Relaxed structures: I41/amd Mg2NF(101) on Fm-3m K2Te(110)

4 cells of Mg2NF(101) on 2 of K2Te(110), with [11-1] along [1-10]; the film is strained by +4.9% and −0.8% in the plane and −1.3% along its normal. The learned potential PET-MAD placed the film on the substrate, for up to three pairs of terminations. DFT then relaxed up to 6 Å on each side of the interface, with the rest of the substrate held and the rest of the film rigid, and the same atoms of each slab alone.

The interface (40 F, 28 K, 80 Mg, 40 N and 14 Te atoms), relaxed in r2SCAN+rVV10:
202
Lattice="5.7496 0 0 0 16.2622 0 0 0 50.4" pbc="T T F"
K 2.869 1.867 6.547
K 2.871 6.262 6.543
K 2.869 9.998 6.547
K 2.871 14.393 6.543
Te 5.744 -0.001 6.613
Te 5.744 8.13 6.613
Te 2.869 4.066 9.284
Te 2.869 12.197 9.284
K 5.747 2.044 9.379
K 5.747 6.087 9.381
K 5.747 10.175 9.379
K 5.747 14.218 9.381
Te 0 0 12.206
K 2.875 2.033 12.206
K 2.875 6.098 12.206
Te 0 8.131 12.206
K 2.875 10.164 12.206
K 2.875 14.229 12.206
K 0 2.033 15.081
Te 2.875 4.066 15.081
K 0 6.098 15.081
K 0 10.164 15.081
Te 2.875 12.197 15.081
K 0 14.229 15.081
Te 0 0 17.956
K 2.875 2.033 17.956
K 2.875 6.098 17.956
Te 0 8.131 17.956
K 2.875 10.164 17.956
K 2.875 14.229 17.956
K 0.104 2.106 20.739
K 5.589 10.259 20.666
K 0.027 14.207 20.717
K 5.733 6.075 20.798
Te 2.8 12.227 20.832
Te 2.925 4.051 20.917
Te 5.051 8.221 23.296
Te 0.434 0.019 23.396
K 3.261 14.438 23.478
K 2.15 10.038 23.587
K 3.417 1.975 23.851
K 2.578 5.968 23.967
F 4.578 5.83 25.672
F 3.384 10.582 25.857
F 2.169 14.376 25.94
Mg 1.344 0.461 26.031
F 0.52 2.467 25.968
Mg 4.473 8.719 25.995
Mg 5.746 4.393 26.195
Mg 2.985 12.553 26.267
N 3.146 1.119 26.816
N 1.719 5.193 26.865
N 4.701 13.277 26.949
Mg 1.359 7.371 27.039
N 0.395 9.283 26.974
Mg 4.176 15.422 26.96
Mg 2.687 3.241 27.088
Mg 5.691 11.396 27.106
Mg 3.593 5.858 27.47
Mg 0.768 14.039 27.54
Mg 4.977 1.812 27.577
Mg 2.22 9.971 27.626
N 3.263 8.038 27.674
N 0.281 16.172 27.737
N 4.57 3.944 27.819
N 1.786 12.107 27.827
Mg 2.115 0.655 28.604
Mg 5.032 8.786 28.637
Mg 0.689 4.78 28.675
Mg 3.632 12.909 28.716
F 3.117 15.011 28.737
F 1.651 2.815 28.764
F 0.322 6.889 28.776
F 4.526 10.925 28.767
F 4.649 1.672 29.715
F 3.193 5.779 29.703
F 0.359 13.904 29.731
Mg 4.191 3.827 29.846
Mg 2.78 7.862 29.819
F 1.887 9.83 29.754
Mg 5.626 16.018 29.821
Mg 1.346 11.976 29.854
N 1.715 0.526 30.655
N 0.277 4.597 30.681
N 4.6 8.643 30.663
N 3.164 12.732 30.696
Mg 1.296 2.673 30.797
Mg 5.619 6.748 30.815
Mg 4.164 10.794 30.799
Mg 2.732 14.886 30.806
Mg 3.552 1.244 31.465
Mg 2.115 5.31 31.465
Mg 0.677 9.375 31.465
Mg 4.989 13.441 31.465
N 3.137 3.396 31.594
N 1.7 7.461 31.594
N 0.262 11.527 31.594
N 4.574 15.592 31.594
Mg 0.654 0.089 32.414
Mg 4.966 4.155 32.414
Mg 3.528 8.22 32.414
Mg 2.091 12.286 32.414
F 0.212 2.225 32.531
F 4.524 6.29 32.531
F 3.086 10.356 32.531
F 1.649 14.421 32.531
F 3.16 1.101 33.516
F 1.722 5.167 33.516
F 0.285 9.233 33.516
F 4.597 13.298 33.516
Mg 2.721 3.24 33.635
Mg 1.283 7.306 33.635
Mg 5.596 11.372 33.635
Mg 4.158 15.437 33.635
N 4.551 3.998 34.455
N 3.113 8.063 34.455
N 1.676 12.129 34.455
N 0.239 16.194 34.455
Mg 5.572 2.085 34.584
Mg 4.135 6.151 34.584
Mg 2.698 10.216 34.584
Mg 1.26 14.282 34.584
Mg 2.067 0.644 35.251
Mg 0.629 4.71 35.251
Mg 4.941 8.775 35.251
Mg 3.504 12.841 35.251
N 1.652 2.795 35.381
N 0.214 6.861 35.381
N 4.527 10.926 35.381
N 3.089 14.992 35.381
Mg 3.481 3.554 36.201
Mg 2.043 7.62 36.201
Mg 0.606 11.686 36.201
Mg 4.918 15.751 36.201
F 4.476 1.624 36.318
F 3.038 5.69 36.318
F 1.601 9.755 36.318
F 0.164 13.821 36.318
F 1.674 0.501 37.303
F 0.237 4.567 37.303
F 4.549 8.632 37.303
F 3.112 12.698 37.303
Mg 1.235 2.64 37.422
Mg 5.547 6.706 37.422
Mg 4.11 10.771 37.422
Mg 2.673 14.837 37.422
N 3.065 3.397 38.242
N 1.628 7.463 38.242
N 0.191 11.528 38.242
N 4.503 15.594 38.242
Mg 4.087 1.485 38.37
Mg 2.65 5.55 38.37
Mg 1.212 9.616 38.37
Mg 5.524 13.681 38.37
Mg 0.591 0.052 39.023
Mg 4.903 4.118 39.023
Mg 3.466 8.184 39.023
Mg 2.029 12.249 39.023
N 0.169 2.204 39.151
N 4.481 6.269 39.151
N 3.044 10.335 39.151
N 1.607 14.4 39.151
Mg 2 2.969 40.01
Mg 0.563 7.035 40.01
Mg 4.875 11.1 40.01
Mg 3.438 15.166 40.01
F 2.956 1.022 40.104
F 1.519 5.088 40.104
F 0.082 9.153 40.104
F 4.394 13.219 40.104
F 4.479 3.977 41.04
F 3.042 8.042 41.04
F 1.604 12.108 41.04
F 0.167 16.173 41.04
Mg 5.469 2.043 41.151
Mg 4.031 6.108 41.151
Mg 2.594 10.174 41.151
Mg 1.156 14.24 41.151
N 1.558 2.811 42.081
N 0.121 6.877 42.081
N 4.433 10.942 42.081
N 2.995 15.008 42.081
Mg 2.579 0.9 42.288
Mg 1.141 4.965 42.288
Mg 5.453 9.031 42.288
Mg 4.016 13.096 42.288
Mg 3.45 3.557 42.812
Mg 2.013 7.622 42.812
Mg 0.576 11.688 42.812
Mg 4.888 15.754 42.812
N 4.404 1.619 42.895
N 2.967 5.684 42.895
N 1.53 9.75 42.895
N 0.092 13.816 42.895
Mg 0.351 2.311 43.667
Mg 4.663 6.377 43.667
Mg 3.226 10.442 43.667
Mg 1.788 14.508 43.667
F 1.22 0.334 43.873
F 5.532 4.399 43.873
F 4.095 8.465 43.873
F 2.657 12.531 43.873

The strained slab of I41/amd Mg2NF(101) alone (40 F, 80 Mg and 40 N atoms), relaxed in r2SCAN+rVV10:
160
Lattice="5.7496 0 0 0 16.2622 0 0 0 32" pbc="T T F"
F 0.615 2.38 7.011
F 4.927 6.446 7.01
F 3.489 10.511 7.01
F 2.052 14.577 7.011
Mg 1.519 0.406 7.256
Mg 0.081 4.472 7.256
Mg 4.394 8.536 7.256
Mg 2.957 12.601 7.256
N 3.22 1.105 8.017
N 1.783 5.171 8.017
N 0.346 9.236 8.016
N 4.658 13.302 8.016
Mg 2.743 3.236 8.11
Mg 1.306 7.301 8.11
Mg 5.619 11.367 8.11
Mg 4.181 15.432 8.11
Mg 5.05 1.826 8.631
Mg 3.612 5.891 8.632
Mg 2.175 9.957 8.631
Mg 0.738 14.023 8.63
N 4.629 3.978 8.841
N 3.192 8.043 8.841
N 1.755 12.108 8.841
N 0.317 16.174 8.841
Mg 2.162 0.687 9.767
Mg 0.724 4.754 9.767
Mg 5.037 8.819 9.767
Mg 3.599 12.885 9.767
F 1.7 2.811 9.865
F 0.263 6.877 9.865
F 4.576 10.942 9.865
F 3.138 15.008 9.865
F 4.671 1.704 10.808
F 3.233 5.769 10.808
F 1.796 9.834 10.808
F 0.359 13.9 10.808
Mg 4.192 3.823 10.912
Mg 2.755 7.889 10.912
Mg 1.318 11.954 10.912
Mg 5.63 16.02 10.912
N 1.71 0.523 11.765
N 0.273 4.589 11.765
N 4.585 8.655 11.765
N 3.147 12.72 11.765
Mg 1.288 2.676 11.897
Mg 5.6 6.742 11.897
Mg 4.163 10.807 11.897
Mg 2.725 14.873 11.897
Mg 3.543 1.244 12.552
Mg 2.105 5.309 12.552
Mg 0.668 9.375 12.552
Mg 4.98 13.44 12.552
N 3.128 3.395 12.681
N 1.69 7.46 12.681
N 0.253 11.526 12.681
N 4.565 15.591 12.681
Mg 0.644 0.088 13.501
Mg 4.957 4.154 13.501
Mg 3.519 8.22 13.501
Mg 2.082 12.285 13.501
F 0.202 2.224 13.618
F 4.514 6.289 13.618
F 3.077 10.355 13.618
F 1.64 14.42 13.618
F 3.15 1.101 14.603
F 1.713 5.166 14.603
F 0.276 9.232 14.603
F 4.588 13.297 14.603
Mg 2.711 3.24 14.722
Mg 1.274 7.305 14.722
Mg 5.586 11.371 14.722
Mg 4.149 15.436 14.722
N 4.542 3.997 15.542
N 3.104 8.062 15.542
N 1.667 12.128 15.542
N 0.229 16.194 15.542
Mg 5.563 2.084 15.671
Mg 4.126 6.15 15.671
Mg 2.688 10.215 15.671
Mg 1.251 14.281 15.671
Mg 2.057 0.643 16.339
Mg 0.62 4.709 16.339
Mg 4.932 8.774 16.339
Mg 3.495 12.84 16.339
N 1.642 2.795 16.468
N 0.205 6.86 16.468
N 4.517 10.926 16.468
N 3.08 14.991 16.468
Mg 3.471 3.554 17.288
Mg 2.034 7.619 17.288
Mg 0.596 11.685 17.288
Mg 4.908 15.75 17.288
F 4.466 1.624 17.405
F 3.029 5.689 17.405
F 1.592 9.755 17.405
F 0.154 13.82 17.405
F 1.665 0.501 18.39
F 0.228 4.566 18.39
F 4.54 8.632 18.39
F 3.102 12.697 18.39
Mg 1.226 2.64 18.509
Mg 5.538 6.705 18.509
Mg 4.101 10.771 18.509
Mg 2.663 14.836 18.509
N 3.056 3.397 19.329
N 1.619 7.462 19.329
N 0.181 11.528 19.329
N 4.493 15.593 19.329
Mg 4.078 1.484 19.458
Mg 2.64 5.55 19.458
Mg 1.203 9.615 19.458
Mg 5.515 13.681 19.458
Mg 0.582 0.052 20.11
Mg 4.894 4.117 20.11
Mg 3.457 8.183 20.11
Mg 2.019 12.248 20.11
N 0.16 2.203 20.238
N 4.472 6.269 20.238
N 3.035 10.334 20.238
N 1.597 14.4 20.238
Mg 1.991 2.969 21.097
Mg 0.553 7.034 21.097
Mg 4.865 11.1 21.097
Mg 3.428 15.165 21.097
F 2.947 1.022 21.191
F 1.51 5.087 21.191
F 0.072 9.153 21.191
F 4.384 13.218 21.191
F 4.47 3.976 22.127
F 3.032 8.041 22.127
F 1.595 12.107 22.127
F 0.158 16.173 22.127
Mg 5.459 2.042 22.238
Mg 4.022 6.108 22.238
Mg 2.584 10.173 22.238
Mg 1.147 14.239 22.238
N 1.549 2.811 23.168
N 0.111 6.876 23.168
N 4.423 10.942 23.168
N 2.986 15.007 23.168
Mg 2.569 0.899 23.375
Mg 1.132 4.965 23.375
Mg 5.444 9.03 23.375
Mg 4.007 13.096 23.375
Mg 3.441 3.556 23.899
Mg 2.004 7.622 23.899
Mg 0.566 11.687 23.899
Mg 4.878 15.753 23.899
N 4.395 1.618 23.983
N 2.958 5.684 23.983
N 1.52 9.749 23.983
N 0.083 13.815 23.983
Mg 0.342 2.31 24.754
Mg 4.654 6.376 24.754
Mg 3.216 10.441 24.754
Mg 1.779 14.507 24.754
F 1.21 0.333 24.96
F 5.523 4.399 24.96
F 4.085 8.464 24.96
F 2.648 12.53 24.96
